Relaxed structures: I4/m CsAgO(110) on C2/c BiO2(100)

2 cells of CsAgO(110) on 3 of BiO2(100), with [1-11] along [011]; the film is strained by +0.5% and −2.6% in the plane and +1.0% along its normal. The learned potential PET-MAD placed the film on the substrate, for up to three pairs of terminations. DFT then relaxed up to 6 Å on each side of the interface, with the rest of the substrate held and the rest of the film rigid, and the same atoms of each slab alone.

The interface (24 Ag, 48 Bi, 24 Cs and 120 O atoms), relaxed in r2SCAN+rVV10:
216
Lattice="5.1653 5.5623 0 -10.3305 5.5623 0 0 0 57.6" pbc="T T F"
Bi -1.468 1.939 6.873
Bi -6.634 7.501 6.873
Bi -1.469 7.501 6.873
O -5.696 3.796 7.341
O -0.531 3.796 7.341
O -5.696 9.358 7.341
O 0.402 1.126 7.404
O -4.764 6.689 7.404
O 0.402 6.689 7.404
O -2.808 3.048 8.368
O 2.357 3.048 8.368
O -2.808 8.61 8.368
O -7.32 6.077 8.485
O -2.155 6.076 8.485
O 3.01 6.077 8.485
Bi 1.235 1.476 9.248
Bi -6.4 4.289 9.197
Bi -1.234 4.289 9.197
Bi 3.931 4.289 9.197
Bi -3.931 7.038 9.248
Bi 1.235 7.038 9.248
O -0.322 2.612 10.132
O -4.784 5.327 10.088
O 0.382 5.327 10.088
O -5.487 8.174 10.132
O -0.322 8.174 10.132
O -4.784 10.889 10.088
O -7.3 4.745 11.006
O -2.135 4.745 11.006
O 3.03 4.745 11.006
O -3.041 1.957 11.061
O -8.207 7.519 11.061
O -3.041 7.519 11.061
Bi -1.363 1.066 12.141
Bi -3.802 3.847 12.141
Bi 1.363 3.847 12.141
Bi -6.528 6.628 12.141
Bi -1.363 6.628 12.141
Bi -3.802 9.41 12.141
O -2.144 2.945 13.237
O -8.186 5.726 13.237
O -3.021 5.726 13.237
O 2.144 5.726 13.237
O -7.31 8.507 13.237
O -2.144 8.507 13.237
O 0.334 2.335 14.211
O -5.499 5.116 14.211
O -0.334 5.116 14.211
O -4.831 7.897 14.211
O 0.334 7.897 14.211
O -5.499 10.678 14.211
Bi -1.291 3.438 15.07
Bi -9.039 6.219 15.07
Bi -3.874 6.219 15.07
Bi 1.291 6.219 15.07
Bi -6.457 9 15.07
Bi -1.291 9 15.07
O -2.249 1.76 15.93
O -8.082 4.541 15.93
O -2.917 4.541 15.93
O 2.249 4.541 15.93
O -7.414 7.322 15.93
O -2.249 7.322 15.93
O 0.438 1.15 16.903
O -5.603 3.931 16.903
O -0.438 3.931 16.903
O -4.727 6.712 16.903
O 0.438 6.712 16.903
O -5.603 9.493 16.903
Bi -3.946 3.028 17.999
Bi 1.22 3.028 17.999
Bi -6.385 5.809 17.999
Bi -1.22 5.809 17.999
Bi 3.946 5.809 17.999
Bi -3.945 8.591 17.999
O -0.438 2.126 19.095
O -4.727 4.907 19.095
O 0.438 4.907 19.095
O -5.603 7.688 19.095
O -0.438 7.688 19.095
O -4.727 10.469 19.095
O -7.414 4.297 20.069
O -2.249 4.297 20.069
O 2.917 4.297 20.069
O -8.082 7.078 20.069
O -2.917 7.078 20.069
O 2.249 7.078 20.069
Bi -1.291 2.619 20.929
Bi -9.039 5.4 20.929
Bi -3.874 5.4 20.929
Bi 1.291 5.4 20.929
Bi -6.457 8.181 20.929
Bi -1.291 8.181 20.929
O -0.334 0.941 21.788
O -4.831 3.722 21.788
O 0.334 3.722 21.788
O -5.499 6.503 21.788
O -0.334 6.503 21.788
O -4.831 9.284 21.788
O -2.144 3.112 22.762
O -8.186 5.893 22.762
O -3.021 5.893 22.762
O 2.144 5.893 22.762
O -7.31 8.675 22.762
O -2.144 8.675 22.762
Bi -3.802 2.209 23.858
Bi 1.363 2.209 23.858
Bi -6.528 4.991 23.858
Bi -1.363 4.991 23.858
Bi 3.802 4.991 23.858
Bi -3.802 7.772 23.858
O 2.122 4.103 24.945
O -7.271 6.883 24.912
O -2.098 6.905 24.9
O -2.117 1.319 24.951
O -3.058 4.102 24.977
O -3.028 9.661 24.956
O 0.336 0.658 25.929
O -0.381 3.48 25.917
O -4.819 6.262 25.949
O -5.528 9.084 25.924
O -5.549 3.504 25.996
O 0.334 6.238 25.952
Bi -6.412 7.391 26.733
Bi -1.244 1.788 26.788
Bi 1.233 4.524 26.777
Bi -3.919 4.565 26.846
Bi -1.299 7.339 26.768
Bi -3.881 10.11 26.792
O 2.134 2.747 27.413
O -2.271 5.666 27.544
O -3.015 8.349 27.526
O -2.979 2.797 27.588
O 2.812 5.73 27.611
O -7.456 5.762 27.6
O -0.444 7.594 28.627
O -0.419 2.031 28.661
O 0.613 4.863 28.735
O -5.777 7.774 28.678
O -4.483 10.52 28.722
O -4.626 5.03 28.773
Bi 1.419 6.795 29.139
Bi -8.77 6.865 29.162
Bi -3.966 7.017 29.339
Cs -1.852 4.351 30.201
Cs -6.573 3.578 30.841
Cs 4.365 4.757 31.054
O -4.605 7.425 31.427
O -8.52 6.13 31.574
Ag -6.566 6.818 31.633
O -0.348 6.38 31.773
O -1.606 2.007 32.031
Ag 1.568 7.046 32.044
Cs 0.857 3.39 32.144
Ag -4.456 7.439 33.514
Ag -8.406 5.909 33.638
Ag -0.523 6.139 33.791
Ag -1.737 1.904 34.035
Ag -6.356 6.674 35.598
O -4.474 7.465 35.57
O -8.233 5.871 35.685
O -0.512 5.87 35.832
Ag 1.378 6.643 35.917
Cs 0.749 3.06 35.985
Cs -3.13 4.72 35.992
Cs -1.833 8.622 35.985
Cs -5.713 10.283 35.992
O -1.902 1.859 36.06
Cs -1.839 1.948 38.823
Cs -8.285 5.851 38.818
Cs -0.537 5.851 38.818
Cs -4.421 7.511 38.823
O 0.816 3.093 38.961
Ag -5.062 3.904 38.965
Ag 2.686 3.904 38.965
O -3.188 4.71 38.973
O -1.766 8.655 38.961
O -5.771 10.272 38.973
Ag 0.807 3.085 41.011
Ag -3.187 4.699 41.024
Ag -1.776 8.648 41.011
Ag -5.769 10.261 41.024
O 0.808 3.083 43.061
Ag -5.068 3.89 43.072
Ag 2.68 3.89 43.072
O -3.196 4.697 43.074
O -1.774 8.646 43.061
O -5.778 10.259 43.074
Cs -1.839 1.939 43.219
Cs -8.29 5.841 43.212
Cs -0.542 5.841 43.212
Cs -4.421 7.501 43.219
Cs 0.754 3.07 46.044
Cs -3.13 4.73 46.049
Cs -1.828 8.633 46.044
Cs -5.713 10.292 46.049
O -1.897 1.928 46.2
O -8.223 5.874 46.188
O -0.475 5.874 46.188
Ag -6.353 6.685 46.191
Ag 1.395 6.685 46.191
O -4.48 7.491 46.2
Ag -1.877 1.932 48.248
Ag -8.251 5.88 48.24
Ag -0.503 5.88 48.24
Ag -4.459 7.495 48.248
O -1.887 1.916 50.292
O -8.252 5.907 50.285
O -0.504 5.907 50.285
Ag -6.363 6.693 50.312
Ag 1.385 6.693 50.312
O -4.469 7.478 50.292
Cs 0.648 3.049 50.701
Cs -3.033 4.771 50.696
Cs -1.934 8.611 50.701
Cs -5.615 10.333 50.696

The strained slab of I4/m CsAgO(110) alone (24 Ag, 24 Cs and 24 O atoms), relaxed in r2SCAN+rVV10:
72
Lattice="5.1653 5.5623 0 -10.3305 5.5623 0 0 0 33.6" pbc="T T F"
Cs 0.642 3.036 7.199
Cs -3.04 4.757 7.204
Cs -1.943 8.597 7.192
Cs -5.622 10.32 7.199
O -1.897 1.903 7.517
O -8.249 5.892 7.516
O -0.502 5.894 7.516
Ag -6.365 6.679 7.498
Ag 1.383 6.68 7.498
O -4.481 7.466 7.517
Ag -1.903 1.903 9.565
Ag -8.235 5.878 9.563
Ag -0.487 5.88 9.564
Ag -4.486 7.467 9.565
O -1.896 1.905 11.615
O -8.232 5.866 11.613
O -0.483 5.867 11.613
Ag -6.355 6.666 11.616
Ag 1.393 6.667 11.616
O -4.479 7.467 11.615
Cs 0.751 3.056 11.768
Cs -3.128 4.716 11.775
Cs -1.832 8.618 11.768
Cs -5.711 10.279 11.775
Cs -1.837 1.945 14.605
Cs -8.283 5.848 14.6
Cs -0.536 5.848 14.6
Cs -4.42 7.507 14.605
O 0.818 3.089 14.744
Ag -5.06 3.9 14.747
Ag 2.688 3.9 14.747
O -1.765 8.652 14.744
O -3.187 4.706 14.756
O -5.769 10.268 14.756
Ag 0.809 3.081 16.794
Ag -3.185 4.695 16.806
Ag -1.774 8.644 16.794
Ag -5.768 10.258 16.806
O 0.81 3.079 18.843
O -1.773 8.642 18.843
Ag -5.067 3.886 18.855
Ag 2.681 3.886 18.855
O -3.194 4.693 18.857
O -5.777 10.255 18.857
Cs -1.837 1.935 19.001
Cs -8.288 5.837 18.994
Cs -0.54 5.837 18.994
Cs -4.42 7.498 19.001
Cs 0.756 3.066 21.827
Cs -3.128 4.726 21.832
Cs -1.827 8.629 21.827
Cs -5.711 10.288 21.832
O -1.895 1.925 21.982
O -8.221 5.87 21.97
O -0.473 5.87 21.97
Ag -6.351 6.681 21.974
Ag 1.396 6.681 21.974
O -4.478 7.487 21.982
Ag -1.875 1.928 24.031
Ag -8.249 5.877 24.022
Ag -0.501 5.877 24.022
Ag -4.457 7.491 24.031
O -1.885 1.912 26.074
O -8.25 5.904 26.067
O -0.502 5.903 26.067
Ag -6.361 6.69 26.094
Ag 1.387 6.69 26.094
O -4.468 7.474 26.074
Cs 0.65 3.045 26.483
Cs -3.031 4.767 26.478
Cs -1.933 8.607 26.483
Cs -5.614 10.329 26.478
